Relaxed structures: Zn2CrAl3O8

One point defect at a time was put into Zn2CrAl3O8: Al vacancy; Zn vacancy; O interstitial. The perfect cell has 28 atoms. Its lattice was held, and the atoms relaxed.

A neutral Al vacancy in Zn2CrAl3O8 (R-3m), 28-atom cell, spin-polarized, relaxed in r2SCAN:
{"group": "C2/m", "cell": {"a": 9.921, "b": 5.728, "c": 10.058, "beta": 109.2}, "sites": [["Al", "2d", 0, 0.5, 0.5], ["Al", "4e", 0.25, 0.25, 0], ["Al", "4f", 0.25, 0.25, 0.5], ["Cr", "4i", 0.2419, 0, 0.2423], ["O", "4i", 0.1344, 0.5, 0.3992], ["O", "4i", 0.1411, 0.5, 0.8849], ["O", "4i", 0.1428, 0, 0.3828], ["O", "4i", 0.147, 0, 0.8979], ["O", "8j", 0.1294, 0.278, 0.6143], ["O", "8j", 0.153, 0.2362, 0.1377], ["Zn", "4i", 0.0627, 0.5, 0.1937], ["Zn", "4i", 0.0683, 0, 0.6983]]}

A neutral Al vacancy in Zn2CrAl3O8 (R-3m), 28-atom cell, spin-polarized, relaxed in PBEsol:
{"group": "C2/m", "cell": {"a": 9.928, "b": 5.732, "c": 10.043, "beta": 109.24}, "sites": [["Al", "2a", 0, 0, 0], ["Al", "4e", 0.25, 0.25, 0], ["Al", "4f", 0.25, 0.25, 0.5], ["Cr", "4i", 0.2407, 0.5, 0.742], ["O", "4i", 0.1348, 0, 0.8994], ["O", "4i", 0.1408, 0, 0.3823], ["O", "4i", 0.1421, 0.5, 0.8811], ["O", "4i", 0.1475, 0.5, 0.3998], ["O", "8j", 0.1296, 0.222, 0.115], ["O", "8j", 0.1523, 0.2654, 0.6394], ["Zn", "4i", 0.0628, 0, 0.6945], ["Zn", "4i", 0.0702, 0.5, 0.2008]]}

A neutral Zn vacancy in Zn2CrAl3O8 (R-3m), 28-atom cell, spin-polarized, relaxed in r2SCAN:
27
Lattice="-2.8639 4.9604 0 2.8639 4.9604 0 0 -3.3069 -9.4984" pbc="T T T"
Cr 0 -3.307 -9.497
Zn 0 0 -8.956
O 0 -1.822 -8.256
O -1.578 0.911 -8.256
O 1.578 0.911 -8.256
O 0 3.307 -8.085
Al -1.437 2.477 -7.067
Al 1.437 2.477 -7.067
Al 0 4.966 -7.067
O 0 6.614 -6.251
O 0 1.824 -6.016
O -1.284 4.048 -6.016
O 1.284 4.048 -6.016
Zn 0 0 -5.283
Cr 0 3.307 -4.619
O -1.248 2.587 -3.485
O 1.248 2.587 -3.485
O 0 4.747 -3.485
O 0 0 -3.336
Al 0 1.653 -2.414
Al -1.433 4.134 -2.414
Al 1.433 4.134 -2.414
O 0 3.307 -1.402
O -1.582 5.7 -1.283
O 1.582 5.7 -1.283
O 0 8.441 -1.283
Zn 0 6.614 -0.56

A neutral Zn vacancy in Zn2CrAl3O8 (R-3m), 28-atom cell, spin-polarized, relaxed in PBEsol:
27
Lattice="-2.8661 4.9642 0 2.8661 4.9642 0 0 -3.3095 -9.4821" pbc="T T T"
Zn 0 0 -8.942
O 0 -1.818 -8.25
O -1.574 0.909 -8.25
O 1.574 0.909 -8.25
O 0 3.309 -8.063
Al -1.447 2.474 -7.053
Al 1.447 2.474 -7.053
Al 0 4.98 -7.053
O 0 6.619 -6.223
O 0 1.83 -5.986
O -1.281 4.049 -5.986
O 1.281 4.049 -5.986
Zn 0 0 -5.285
Cr 0 3.309 -4.607
O -1.25 2.588 -3.499
O 1.25 2.588 -3.499
O 0 4.753 -3.499
O 0 0 -3.34
Al 0 1.651 -2.407
Al -1.436 4.138 -2.407
Al 1.436 4.138 -2.407
O 0 3.309 -1.412
O -1.579 5.707 -1.28
O 1.579 5.707 -1.28
O 0 8.442 -1.28
Zn 0 6.619 -0.541
Cr 0 0 -0.001

A neutral O interstitial in Zn2CrAl3O8 (R-3m), 28-atom cell, spin-polarized, relaxed in r2SCAN:
29
Lattice="-2.8639 4.9604 0 2.8639 4.9604 0 0 -3.3069 -9.4984" pbc="T T T"
Cr -0.006 6.612 -9.43
Zn -0.013 -0.006 -8.988
O -0.06 -1.814 -8.159
O -1.602 0.858 -8.159
O 1.522 0.88 -8.208
O 0.023 3.322 -8.064
Al -1.453 2.47 -7.136
Al 1.406 2.465 -7.115
Al -0.027 4.948 -7.115
O -0.032 6.597 -6.155
O -0.028 1.795 -6.09
O -1.325 4.04 -6.09
O 1.277 4.046 -6.068
Zn -0.028 -0.015 -5.411
Cr -0.003 3.307 -4.83
Zn -0.03 6.598 -4.213
O 1.291 2.613 -3.578
O 0.044 4.774 -3.578
O -0.023 -0.012 -3.479
O -1.313 2.55 -3.53
Al -0.011 1.685 -2.542
Al -1.412 4.11 -2.542
Al 1.459 4.151 -2.454
O -1.336 5.844 -1.913
O 0.029 3.325 -1.478
O 1.691 5.747 -1.363
O 0.094 8.514 -1.363
O -1.315 5.856 -0.495
Zn 0.371 6.83 -0.458

A neutral O interstitial in Zn2CrAl3O8 (R-3m), 28-atom cell, spin-polarized, relaxed in PBEsol:
29
Lattice="-2.8661 4.9642 0 2.8661 4.9642 0 0 -3.3095 -9.4821" pbc="T T T"
Cr -0.003 6.619 -9.413
Zn -0.015 -0.007 -8.975
O -0.059 -1.813 -8.15
O -1.601 0.858 -8.15
O 1.523 0.881 -8.2
O 0.022 3.323 -8.052
Al -1.455 2.471 -7.124
Al 1.406 2.465 -7.102
Al -0.03 4.952 -7.102
O -0.03 1.795 -6.073
O -1.328 4.043 -6.073
O 1.277 4.049 -6.051
O -0.032 6.602 -6.143
Zn -0.029 -0.015 -5.4
Cr -0.004 3.308 -4.822
Zn -0.031 6.603 -4.207
O 1.292 2.617 -3.58
O 0.045 4.776 -3.58
O -0.023 -0.012 -3.473
O -1.316 2.551 -3.532
Al -0.011 1.686 -2.539
Al -1.413 4.114 -2.539
Al 1.46 4.154 -2.447
O -1.321 5.858 -1.915
O 0.028 3.327 -1.473
O 1.694 5.751 -1.352
O 0.094 8.522 -1.352
O -1.324 5.856 -0.492
Zn 0.374 6.836 -0.454
